Relaxed surfaces of Ti2Sn (P-62m)

Miller indices refer to the conventional cell with roughly a = 7.4 Å, c = 3.6 Å. A slab's termination, or an adsorbate's site, needn't be the most stable one. Unless it was free, the lattice is the bulk crystal's, which may come from another functional.

A (10-11) slab (24 Sn and 48 Ti atoms, net moment 0.4 μB), relaxed in r2SCAN with the first 26 atoms held:
72
Lattice="8.2493 0 0 1.5873 13.1894 0 0 0 27.3059" pbc="T T F"
Sn 7.458 3.733 11.555
Sn 4.127 10.327 11.555
Ti 4.663 3.169 12.082
Sn 3.326 5.794 12.076
Ti 1.332 9.764 12.082
Sn 8.244 12.388 12.076
Sn 2.539 1.258 12.603
Sn 7.458 7.853 12.603
Ti 1.644 3.842 12.809
Ti 6.562 10.436 12.809
Ti 7.994 1.501 13.335
Ti 4.663 8.096 13.335
Ti 4.975 0.563 13.653
Ti 1.644 7.157 13.653
Ti 7.347 5.31 13.978
Ti 4.016 11.904 13.978
Ti 4.307 5.179 14.491
Ti 9.225 11.774 14.491
Sn 5.87 2.931 14.706
Sn 2.539 9.525 14.706
Ti 3.076 2.368 15.233
Sn 1.739 4.992 15.227
Ti 7.994 8.962 15.233
Sn 6.657 11.586 15.227
Sn 0.952 0.456 15.755
Sn 5.87 7.051 15.755
Sn 4.88 5.639 7.46
Ti 5.444 0.183 8.134
Ti 2.251 6.762 8.083
Sn 5.681 10.936 8.207
Sn 0.776 4.406 8.322
Sn 8.195 0.199 8.432
Ti 4.727 8.237 8.417
Ti 7.284 6.651 8.522
Ti 2.612 0.06 8.606
Ti 6.354 3.931 9.049
Ti 2.886 10.704 9.062
Sn 9.021 8.767 9.323
Sn 4.087 2.233 9.406
Ti 3.213 4.865 9.545
Ti 8.125 11.371 9.576
Ti 1.279 2.285 10.205
Ti 6.329 9.015 10.297
Ti 6.559 1.31 10.461
Ti 3.246 7.922 10.472
Ti 5.801 6.161 10.737
Ti 8.937 6.169 10.799
Ti 5.609 12.694 10.835
Ti 2.526 12.64 11.097
Ti 8.266 3.114 16.24
Ti 6.406 0.72 16.533
Ti 3.061 7.308 16.494
Ti 4.893 9.817 16.522
Ti 8.36 6.337 16.859
Ti 4.993 12.873 16.864
Ti 2.303 11.125 17.019
Ti 5.771 4.519 17.095
Ti 2.61 4.495 17.733
Ti 7.479 11.134 17.753
Sn 4.168 2.212 17.915
Sn 9.125 8.844 17.919
Ti 1.359 1.671 18.219
Ti 6.403 8.012 18.268
Ti 6.763 2.115 18.795
Ti 3.608 8.9 18.784
Sn 8.24 4.364 18.888
Ti 3.856 11.875 18.946
Sn 4.408 6.183 19.009
Sn 9.355 12.756 19.088
Ti 1.682 6.558 19.184
Ti 6.515 13.028 19.258
Sn 5.902 10.215 19.832

A (10-11) slab (24 Sn and 48 Ti atoms), relaxed in r2SCAN with the first 28 atoms held:
72
Lattice="8.2493 0 0 1.5873 13.1894 0 0 0 26.9813" pbc="T T F"
Sn 5.87 2.931 11.23
Sn 2.539 9.525 11.23
Ti 3.076 2.368 11.757
Sn 1.739 4.992 11.751
Ti 7.994 8.962 11.757
Sn 6.657 11.586 11.751
Sn 0.952 0.456 12.278
Sn 5.87 7.051 12.278
Ti 8.306 3.04 12.485
Ti 4.975 9.635 12.485
Ti 6.407 0.699 13.01
Ti 3.076 7.294 13.01
Ti 8.306 6.356 13.328
Ti 4.975 12.95 13.328
Ti 5.759 4.508 13.653
Ti 2.428 11.103 13.653
Ti 2.719 4.377 14.166
Ti 7.638 10.972 14.166
Sn 4.283 2.129 14.382
Sn 9.201 8.724 14.382
Ti 1.489 1.566 14.908
Sn 8.401 4.19 14.903
Ti 6.407 8.161 14.908
Sn 5.07 10.785 14.903
Sn 4.283 6.249 15.43
Sn 9.201 12.844 15.43
Ti 6.719 2.238 15.636
Ti 3.388 8.833 15.636
Ti 8.752 5.948 7.782
Ti 5.421 12.543 7.782
Sn 7.346 3.508 7.977
Sn 4.015 10.103 7.977
Sn 3.257 5.916 8.06
Sn 8.175 12.51 8.06
Ti 5.936 5.873 8.223
Ti 2.605 12.468 8.223
Ti 4.587 3.406 8.802
Ti 1.256 10.001 8.802
Sn 2.533 1.43 9.063
Sn 7.451 8.024 9.063
Ti 1.526 3.987 9.259
Ti 6.444 10.582 9.259
Ti 7.957 1.445 9.876
Ti 4.626 8.039 9.876
Ti 5.004 0.502 10.097
Ti 1.673 7.097 10.097
Ti 7.351 5.346 10.505
Ti 4.02 11.941 10.505
Ti 4.258 5.245 10.765
Ti 9.176 11.84 10.765
Ti 1.459 6.449 16.108
Ti 6.377 13.044 16.108
Ti 3.966 3.788 16.661
Ti 8.884 10.383 16.661
Ti 6.632 5.146 16.812
Ti 3.301 11.741 16.812
Ti 1.185 3.686 17.4
Ti 6.103 10.28 17.4
Sn 2.657 1.338 17.515
Sn 7.575 7.933 17.515
Ti 8.234 0.656 17.887
Ti 4.903 7.251 17.887
Ti 5.422 1.823 18.013
Ti 2.091 8.418 18.013
Sn 2.683 5.646 18.711
Sn 7.601 12.241 18.711
Ti 8.181 5.672 18.928
Ti 4.85 12.267 18.928
Ti 5.167 4.468 19.025
Ti 1.836 11.063 19.025
Sn 7.547 3.048 19.281
Sn 4.216 9.642 19.281

A (11-21) slab (24 Sn and 48 Ti atoms), relaxed in r2SCAN with the first 36 atoms held:
72
Lattice="10.3602 0 0 0 12.7822 0 0 0 23.7678" pbc="T T F"
Sn 7.828 0 9.939
Sn 2.648 6.391 9.939
Ti 0.145 0 10.024
Ti 5.325 6.391 10.024
Ti 3.197 0 10.475
Ti 5.857 1.711 10.543
Ti 0.677 4.68 10.543
Ti 8.378 6.391 10.475
Ti 0.677 8.102 10.543
Ti 5.857 11.072 10.543
Ti 8.893 2.542 10.979
Ti 3.713 3.849 10.979
Ti 3.713 8.933 10.979
Ti 8.893 10.241 10.979
Sn 1.39 2.126 11.239
Sn 6.57 4.265 11.239
Sn 6.57 8.517 11.239
Sn 1.39 10.656 11.239
Sn 5.301 0 12.529
Sn 0.121 6.391 12.529
Ti 7.977 0 12.613
Ti 2.797 6.391 12.613
Ti 0.67 0 13.065
Ti 3.329 1.711 13.133
Ti 8.51 4.68 13.133
Ti 5.85 6.391 13.065
Ti 8.51 8.102 13.133
Ti 3.329 11.072 13.133
Ti 6.365 2.542 13.568
Ti 1.185 3.849 13.568
Ti 1.185 8.933 13.568
Ti 6.365 10.241 13.568
Sn 9.222 2.126 13.829
Sn 4.042 4.265 13.829
Sn 4.042 8.517 13.829
Sn 9.222 10.656 13.829
Sn 10.249 0 6.981
Sn 5.069 6.391 6.981
Ti 2.468 0 7.783
Ti 7.648 6.391 7.783
Ti 8.245 1.648 7.928
Ti 3.064 4.743 7.928
Ti 3.064 8.039 7.928
Ti 8.245 11.134 7.928
Ti 5.701 0 8.232
Ti 0.521 6.391 8.232
Sn 3.931 2.222 8.475
Ti 0.942 2.325 8.515
Ti 6.122 4.066 8.515
Sn 9.111 4.169 8.475
Sn 9.111 8.613 8.475
Ti 6.122 8.716 8.515
Ti 0.942 10.458 8.515
Sn 3.931 10.56 8.475
Ti 5.659 0 15.263
Ti 0.479 6.391 15.263
Sn 2.892 0 15.452
Ti 8.381 0 15.455
Ti 3.201 6.391 15.455
Sn 8.072 6.391 15.452
Ti 0.781 1.692 15.715
Ti 5.961 4.699 15.715
Ti 5.961 8.083 15.715
Ti 0.781 11.09 15.715
Ti 4.021 2.564 15.894
Ti 9.201 3.827 15.894
Ti 9.201 8.955 15.894
Ti 4.021 10.218 15.894
Sn 6.844 2.202 16.545
Sn 1.663 4.189 16.545
Sn 1.663 8.593 16.545
Sn 6.844 10.58 16.545

A (20-21) slab (30 Sn and 60 Ti atoms, net moment 0.7 μB), relaxed in r2SCAN with the first 28 atoms held:
90
Lattice="10.3602 0 0 5.0556 13.7914 0 0 0 26.6991" pbc="T T F"
Sn 9.098 3.467 11.354
Ti 10.905 5.724 11.444
Sn 6.445 10.362 11.354
Ti 8.253 12.619 11.444
Ti 5.857 0.388 12.15
Ti 3.205 7.284 12.15
Ti 8.893 0.994 12.865
Ti 6.241 7.89 12.865
Sn 1.39 0.511 12.95
Sn 9.098 7.407 12.95
Ti 11.037 3.14 13.265
Sn 2.648 4.953 13.347
Ti 8.385 10.036 13.265
Sn 10.356 11.848 13.347
Ti 3.713 2.207 13.356
Ti 5.325 4.921 13.426
Ti 11.421 9.102 13.356
Ti 13.033 11.817 13.426
Sn 6.57 2.494 13.754
Ti 8.378 4.751 13.844
Sn 3.918 9.39 13.754
Ti 5.725 11.647 13.844
Ti 11.037 6.311 14.549
Ti 8.385 13.207 14.549
Ti 6.365 0.022 15.265
Ti 3.713 6.918 15.265
Sn 6.57 6.435 15.35
Sn 14.278 13.33 15.35
Sn 7.632 6.383 7.43
Sn 6.378 2.278 7.94
Ti 8.332 8.942 7.954
Sn 10.347 0.23 8.128
Sn 3.966 9.28 8.082
Ti 3.661 3.069 8.416
Ti 11.5 9.943 8.4
Ti 5.688 4.87 8.513
Ti 13.605 11.902 8.537
Ti 8.638 4.048 8.662
Sn 9.08 11.482 8.723
Ti 2.599 0.039 8.828
Sn 11.536 4.513 8.764
Ti 10.067 6.965 8.767
Ti 6.101 11.267 8.754
Ti 3.09 6.703 9.256
Ti 6.15 8.137 9.424
Ti 10.752 13.697 9.355
Ti 8.331 1.4 9.643
Ti 1.008 1.962 10.389
Ti 8.035 6.154 10.454
Sn 11.643 8.393 10.634
Ti 8.872 9.068 10.556
Sn 3.857 1.561 10.701
Ti 3.186 4.259 10.756
Ti 10.964 11.086 10.816
Ti 5.303 12.856 10.805
Ti 6.215 3.162 10.885
Ti 13.941 10.152 10.935
Sn 5.331 5.99 10.955
Sn 12.98 12.883 10.97
Sn 10.403 3.964 15.714
Sn 7.682 10.821 15.744
Ti 1.109 1.277 15.754
Ti 8.937 8.12 15.767
Ti 8.389 2.18 15.882
Ti 2.755 4.111 15.941
Ti 10.416 10.88 15.901
Sn 3.946 1.591 16.089
Sn 11.781 8.405 16.076
Ti 5.626 9.099 16.133
Ti 13.392 10.768 16.191
Ti 5.834 3.822 16.292
Ti 8.558 5.409 17.04
Ti 5.652 11.967 17.24
Ti 8.777 12.874 17.395
Ti 11.614 5.921 17.453
Ti 6.087 1.322 17.74
Ti 3.566 8.416 17.933
Ti 8.949 0.418 17.954
Sn 4.071 5.615 17.987
Ti 6.53 7.177 18.015
Sn 11.586 12.449 18.004
Ti 10.594 2.956 18.188
Ti 8.37 9.958 18.225
Ti 2.919 2.968 18.316
Ti 11.094 9.712 18.354
Sn 1.432 0.461 18.641
Sn 7.808 3.213 18.567
Sn 9.42 7.415 18.678
Ti 13.91 11.113 18.792
Sn 5.823 9.64 19.131

A (30-32) slab (24 Sn and 48 Ti atoms), relaxed in r2SCAN with the first 32 atoms held:
72
Lattice="7.4133 0 0 0 16.77 0 0 0 24.8967" pbc="T T F"
Ti 1.969 1.171 10.38
Sn 0.002 6.765 10.383
Ti 0.762 9.556 10.38
Sn 3.701 9.556 10.38
Sn 0.002 12.348 10.377
Ti 1.483 4.28 10.646
Ti 2.713 7.081 10.651
Ti 6.419 2.475 11.487
Ti 5.189 5.277 11.493
Ti 4.468 0 11.759
Sn 7.408 0 11.759
Sn 3.709 2.792 11.756
Ti 5.676 8.385 11.759
Sn 3.709 13.978 11.762
Ti 5.189 11.493 12.025
Ti 6.419 14.295 12.031
Ti 2.713 9.689 12.866
Ti 1.483 12.49 12.872
Sn 0.002 4.422 13.141
Ti 0.762 7.214 13.138
Sn 3.701 7.214 13.138
Sn 0.002 10.005 13.135
Ti 1.969 15.599 13.138
Ti 1.483 1.937 13.404
Ti 2.713 4.739 13.41
Ti 6.419 0.133 14.245
Ti 5.189 2.934 14.251
Sn 3.709 0.449 14.514
Ti 5.676 6.043 14.517
Sn 3.709 11.636 14.52
Ti 4.468 14.428 14.517
Sn 7.408 14.428 14.517
Sn 3.844 11.755 7.23
Sn 7.411 8.839 7.474
Sn 7.285 14.254 7.462
Ti 2.609 14.155 7.642
Ti 1.362 16.695 7.827
Ti 2.681 9.315 7.914
Ti 0.958 11.556 7.864
Ti 1.897 3.322 8.202
Ti 1.536 6.481 8.193
Sn 6.977 1.936 8.367
Sn 3.933 5.132 8.812
Ti 6.687 4.588 8.888
Ti 5.2 7.667 8.932
Ti 5.749 10.578 8.903
Sn 3.808 16.288 8.958
Ti 4.377 2.284 9.19
Ti 5.117 13.687 9.29
Ti 6.507 16.201 9.253
Ti 2.742 12.033 9.919
Ti 1.521 14.778 10.146
Ti 5.228 9.206 14.751
Ti 6.448 11.951 14.978
Ti 2.8 7.783 15.643
Ti 1.41 10.297 15.607
Ti 0.67 4.929 15.707
Sn 0.101 7.695 15.939
Ti 2.982 2.625 16.01
Ti 2.041 13.405 15.994
Ti 1.493 16.316 15.966
Sn 0.226 2.081 16.085
Sn 3.271 5.277 16.529
Ti 5.244 0.729 16.703
Ti 5.604 3.891 16.693
Ti 4.663 12.428 17.032
Ti 6.388 14.669 16.983
Ti 5.069 7.288 17.07
Ti 6.315 9.827 17.256
Sn 3.578 9.73 17.434
Sn 3.703 15.144 17.424
Sn 0.137 12.228 17.667
